Relaxed structures: amorphous Si83Mg17 oxynitride with 19% N

A learned potential made each cell by melting and quenching, and DFT then relaxed it at 0 K.

A cell of the glass, with its volume free (Mg6N12O50Si31), relaxed in r2SCAN+rVV10:
99
Lattice="10.8842 0 0 0 10.8842 0 0 0 10.8842" pbc="T T T"
O 3.156 1.912 0.01
O 10.865 9.091 0.001
Si 10.469 10.65 0.018
O 3.878 5.853 0.147
Si 7.617 7.716 0.124
O 0.908 0.59 0.302
Si 10.212 6.116 0.307
O 10.173 4.522 0.429
O 6.173 4.859 0.531
O 2.241 7.99 0.798
Si 9.121 3.299 0.912
O 9.133 10.707 0.987
Si 2.108 1.272 1.133
Mg 3.188 3.888 1.232
Si 3.198 6.817 1.293
O 7.692 7.842 1.732
O 10.623 6.642 1.828
O 10.073 2.31 1.856
N 7.893 3.661 1.929
O 2.654 0.013 2.048
N 1.82 2.635 2.017
O 2.229 5.651 2.012
Si 6.316 4.258 2.056
O 4.318 7.534 2.168
N 4.793 3.509 2.31
Si 0.385 2.827 2.797
Si 0.756 5.842 2.811
O 0.047 4.408 3.158
Si 7.724 7.933 3.323
O 4.574 1.056 3.442
O 6.473 5.233 3.365
Si 3.349 10.874 3.51
Mg 8.435 4.607 3.648
Si 4.477 2.662 3.695
Si 4.638 7.962 3.715
O 6.226 8.166 3.836
O 8.63 9.161 3.876
O 8.409 6.637 4.136
O 1.086 6.523 4.207
N 3.842 9.387 4.202
O 0.426 2.103 4.323
O 3.025 2.958 4.502
O 4.161 6.745 4.619
O 5.587 3.082 4.851
N 2.493 0.379 5.032
O 8.319 3.14 4.95
Mg 5.45 5.358 5.071
Si 1.896 1.972 5.17
Mg 2.612 6.046 5.406
Si 8.763 9.45 5.488
Mg 9.534 1.666 5.612
Si 6.939 2.764 5.687
Si 8.33 6.476 5.845
Mg 10.857 6.927 5.761
Si 3.607 10.112 5.776
O 9.71 10.66 5.814
O 7.246 1.2 5.96
N 9.582 5.367 6.118
O 9.183 7.954 6.139
O 7.227 9.537 6.06
O 4.922 0.103 6.228
O 3.861 4.901 6.444
N 6.834 6.078 6.451
O 1.395 2.54 6.614
Si 6.471 10.824 6.61
O 1.583 7.206 6.656
O 6.629 3.468 7.104
N 3.368 9.193 7.181
Si 9.581 4.439 7.51
O 9.414 2.678 7.601
Si 6.808 4.972 7.744
Si 2.514 7.793 7.8
O 0.272 4.549 8.03
Si 3.845 4.976 8.044
Si 1.262 3.257 8.088
O 6.642 10.878 8.211
O 3.195 6.449 8.442
O 8.311 4.903 8.463
O 2.709 0.726 8.554
N 2.873 3.57 8.674
Si 3.153 10.03 8.7
N 5.412 5.11 8.802
O 5.021 1.853 9.137
Si 9.767 1.944 9.115
O 0.502 2.251 9.126
N 2.037 8.779 9.146
Si 3.423 2.039 9.283
Si 5.7 0.411 9.448
N 9.522 0.289 9.497
O 4.51 10.178 9.629
O 0.526 6.663 10.209
O 7.823 9.112 10.244
O 8.902 2.662 10.291
Si 5.437 5.782 10.377
O 6.176 7.221 10.44
Si 1.192 8.138 10.459
Si 8.167 10.662 10.536
O 6.743 0.539 10.679
O 8.816 6.699 10.656

A cell of the glass, with its volume free (Mg7N12O51Si31), relaxed in r2SCAN+rVV10:
101
Lattice="11.1057 0 0 0 11.1057 0 0 0 11.1057" pbc="T T T"
Si 3.157 5.913 0.044
Si 6.46 2.252 0.31
Mg 6.115 5.403 0.297
O 8.105 6.126 0.274
O 9.171 10.641 0.436
Si 7.638 10.189 0.523
O 1.952 6.839 0.607
O 2.444 0.065 0.799
O 6.681 0.649 0.808
O 3.401 4.468 0.754
Si 10.294 0.574 1.111
N 5.936 3.534 1.229
O 10.42 6.896 1.42
N 9.663 2.051 1.49
Si 8.986 6.188 1.705
Si 4.337 3.593 1.799
Si 0.909 6.986 1.836
O 3.633 2.138 1.894
Si 3.249 0.581 2.075
O 9.207 4.654 2.093
N 7.147 9.695 2.086
O 4.618 10.802 2.174
O 0.083 10.868 2.186
Si 6.173 11.081 2.34
O 7.892 7.037 2.545
O 1.162 8.448 2.489
Si 9.671 3.177 2.717
O 1.304 5.719 2.734
O 6.552 1.19 3.249
O 0.116 3.38 3.233
O 4.251 4.426 3.185
Si 7.139 8.34 3.182
Si 0.271 9.608 3.161
O 2.463 0.286 3.44
O 5.559 8.141 3.504
O 9.958 9.031 3.57
O 8.598 2.859 3.871
Si 0.787 4.705 3.885
Si 7.796 1.509 4.323
N 8.752 0.221 4.517
O 10.64 5.453 4.602
O 7.817 8.66 4.606
Si 3.789 4.106 4.694
O 0.895 9.952 4.74
Si 9.024 9.764 4.759
Si 2.576 10.569 4.846
O 3.874 2.491 4.9
N 2.094 4.425 4.944
Si 4.842 8.573 4.929
N 3.293 9.1 4.996
O 6.79 2.03 5.483
O 5.748 9.782 5.643
O 4.779 4.744 5.808
O 0.576 7.45 5.831
O 4.969 7.304 5.897
Si 10.743 6.102 6.088
Si 0.307 9.006 6.111
O 9.878 9.454 6.141
N 2.8 0.345 6.241
Si 3.447 1.847 6.32
O 9.343 6.776 6.464
Si 1.789 4.468 6.643
O 7.001 5.894 6.705
Si 5.373 5.98 6.721
Si 6.492 1.625 6.975
N 0.239 4.906 7.142
O 2.649 5.766 7.099
Si 6.406 9.796 7.13
O 2.594 3.071 7.219
Mg 3.329 9.572 7.204
O 4.82 1.884 7.291
Si 8.006 7.011 7.288
O 7.37 8.493 7.365
O 1.15 9.432 7.424
N 6.989 0.184 7.609
O 7.249 2.875 7.774
O 5.124 9.608 8.218
N 4.93 6.189 8.34
Si 3.272 6.434 8.406
O 8.447 6.701 8.842
N 2.945 8.06 8.755
Si 1.346 8.634 8.938
Mg 3.732 2.488 8.978
Mg 0.315 5.654 9.045
O 0.237 7.53 9.158
Mg 5.938 0.004 9.343
Si 6.901 3.085 9.285
O 2.489 1.214 9.546
Mg 5.028 8.016 9.454
O 2.54 5.491 9.647
O 7.074 4.678 9.685
N 5.579 2.174 9.909
Si 8.496 5.525 9.893
O 9.861 4.653 9.963
O 1.295 9.902 9.965
O 6.798 9.638 10.404
Si 1.64 0.283 10.497
O 7.916 2.492 10.505
Mg 9.869 2.82 10.766
O 0.16 0.984 10.895
O 4.613 6.651 11.084

A cell of the glass, with its volume free (Mg6N12O52Si32), relaxed in r2SCAN+rVV10:
102
Lattice="11.0718 0 0 0 11.0718 0 0 0 11.0718" pbc="T T T"
O 10.028 6.346 0.031
O 3.393 1.135 0.483
N 3.508 7.593 0.466
O 1.335 6.444 0.637
Si 1.836 7.999 0.781
Si 4.627 8.844 0.848
O 8.449 0.618 0.885
O 3.385 4.746 0.964
N 0.508 4.114 1.085
Si 11.055 5.76 1.117
O 8.283 4.766 1.291
Si 7.411 8.139 1.62
O 3.675 9.896 1.617
Si 2.967 0.24 1.775
O 1.334 0.117 1.885
Si 2.097 4.308 1.858
O 5.826 8.341 1.876
O 8.453 9.339 1.907
Si 8.51 10.898 2.305
O 1.59 8.216 2.361
O 2.471 2.922 2.531
O 10.279 6.021 2.519
Si 8.73 5.538 2.623
O 7.85 6.928 2.699
O 9.914 0.182 3.021
O 1.929 5.43 3.008
Si 0.439 0.098 3.246
O 7.238 0.274 3.208
O 3.411 0.795 3.252
Si 2.515 2.013 3.877
Si 1.772 8.624 3.864
O 0.908 1.457 4.033
O 8.497 4.688 3.966
O 3.327 8.935 4.158
O 0.756 9.865 4.151
O 7.419 9.063 4.388
Si 1.678 5.694 4.585
Si 6.826 10.491 4.562
O 1.393 7.356 4.818
Mg 8.043 7.427 4.82
N 0.375 4.842 5.212
N 2.696 2.722 5.328
N 5.248 10.506 5.255
Mg 0.399 2.799 5.545
Si 7.976 4.689 5.534
N 3.11 5.578 5.516
O 6.955 5.959 5.57
Si 3.923 9.439 5.587
O 9.714 7.198 5.683
O 7.145 3.311 5.8
Mg 5.05 6.181 5.804
N 7.479 0.296 5.984
O 9.976 1.666 6.143
Si 3.213 4.023 6.184
Si 10.531 5.856 6.203
Si 9.131 0.37 6.334
N 4.529 8.025 6.466
N 2.718 10.081 6.546
O 9.217 4.848 6.575
Si 5.915 0.095 6.654
O 4.84 4.118 6.673
Mg 2.362 7.169 6.776
O 9.68 10.082 6.831
Si 6.007 3.015 6.904
O 5.321 1.55 7.03
Mg 10.513 8.403 7.092
O 0.455 6.65 7.292
O 2.368 4.011 7.577
Si 4.896 8.578 8.014
O 5.792 10.09 7.958
Si 2.482 10.041 8.169
O 6.714 3.157 8.351
O 0.862 9.613 8.417
O 5.906 7.55 8.777
O 3.453 8.801 8.778
O 2.992 0.285 9.066
Si 2.552 3.983 9.155
O 9.882 8.105 9.207
O 8.01 1.107 9.569
O 3.645 2.854 9.574
O 3.082 5.464 9.62
Si 6.78 2.255 9.667
O 1.117 3.454 9.675
N 7.906 5.795 9.666
Si 11.021 9.306 9.783
Mg 6.59 10.518 9.778
O 5.518 1.213 9.91
Si 3.811 1.306 10.011
O 9.852 10.464 9.966
Si 6.544 6.788 10.063
O 9.625 3.872 10.243
Si 8.993 7.105 10.175
Si 9.33 0.75 10.605
O 5.354 9.545 10.702
O 7.091 3.299 10.822
Si 11.036 3.27 10.776
Si 8.221 4.485 10.752
O 5.416 5.943 10.838
O 10.607 1.696 10.86
Si 3.775 5.979 11.04
N 7.625 7.841 11
N 0.915 9.035 11.017

A cell of the glass, with its volume free (Mg7N12O51Si31), relaxed in r2SCAN+rVV10:
101
Lattice="10.9386 0 0 0 10.9386 0 0 0 10.9386" pbc="T T T"
O 6.282 3.803 0.136
O 3.991 0.55 0.314
O 8.051 7.11 0.294
Si 10.449 2.832 0.425
Si 7.859 3.89 0.407
O 6.547 9.263 0.41
O 8.777 2.576 0.586
Si 4.792 3.555 0.75
Mg 1.499 8.149 0.664
N 10.883 4.405 0.831
O 2.09 9.869 0.906
O 0.085 1.537 1.308
O 4.122 4.895 1.346
O 2.028 6.413 1.297
Si 10.382 0.035 1.396
Si 3.297 10.646 1.535
O 8.055 4.609 1.894
Si 0.628 5.456 1.922
Si 5.925 9.141 1.876
O 8.896 0.028 2.029
O 4.917 2.544 2.001
O 4.383 9.514 1.99
Si 3.043 5.591 2.344
Mg 8.291 6.641 2.348
N 10.453 6.711 2.283
O 0.078 9.703 2.344
O 6.143 7.578 2.397
O 6.69 10.044 2.946
O 2.824 0.519 2.953
Si 10.489 8.203 3.035
N 1.735 4.84 3.169
Si 8.259 10.119 3.245
Si 8.39 3.705 3.335
O 3.975 6.452 3.348
O 9.462 2.48 3.532
Si 5.429 2.568 3.538
O 7.017 2.883 3.544
N 8.901 8.547 3.584
Si 5.389 7.072 3.769
Mg 1.343 10.206 3.965
O 5.085 1.06 4.103
O 0.827 8.227 4.108
O 8.97 4.906 4.206
O 6.603 6.193 4.421
Si 3.61 0.557 4.531
O 8.433 0.101 4.557
N 4.699 3.654 4.589
Si 9.523 1.322 4.707
Mg 2.623 3.671 4.658
N 0.154 0.705 4.789
Mg 10.851 4.818 4.765
O 5.118 8.225 4.836
N 3.164 10.009 5.038
O 0.823 3.273 5.508
Mg 8.722 8.392 5.626
N 2.832 1.678 5.741
Si 1.122 7.717 5.685
O 2.722 7.467 5.824
Si 3.828 8.695 5.751
Si 1.024 1.689 5.853
Si 6.99 5.891 5.989
N 0.07 6.486 6.038
O 8.932 1.966 6.108
Si 5.5 3.42 6.059
O 6.821 4.35 6.298
O 6.238 1.982 6.404
O 8.435 6.537 6.394
O 0.903 9.199 6.351
O 5.888 6.607 6.936
O 9.472 9.808 6.918
O 7.167 8.884 7.028
Si 7.675 1.8 7.125
O 4.346 3.537 7.206
Si 9.898 6.107 7.25
O 4.504 8.801 7.267
Si 0.129 10.218 7.31
N 0.555 0.937 7.412
Si 3.328 2.284 7.358
O 9.768 4.491 7.538
Si 5.867 8.038 7.666
O 7.586 0.379 7.906
Si 8.162 9.846 7.933
O 1.973 2.943 8.012
O 7.956 2.805 8.362
O 3.897 1.246 8.508
O 9.905 6.813 8.647
Si 0.891 1.956 8.785
Si 9.256 3.635 8.82
O 0.287 9.575 8.768
O 6.185 7.866 9.238
N 8.524 9.141 9.42
N 10.524 2.726 9.565
Si 10.183 9.199 9.934
O 1.782 1.316 9.998
O 8.588 4.62 10.028
Si 3.4 1.478 10.067
Si 7.35 8.259 10.342
O 3.856 2.977 10.514
Mg 9.781 6.268 10.533
O 10.755 7.978 10.785
O 10.245 10.544 10.82
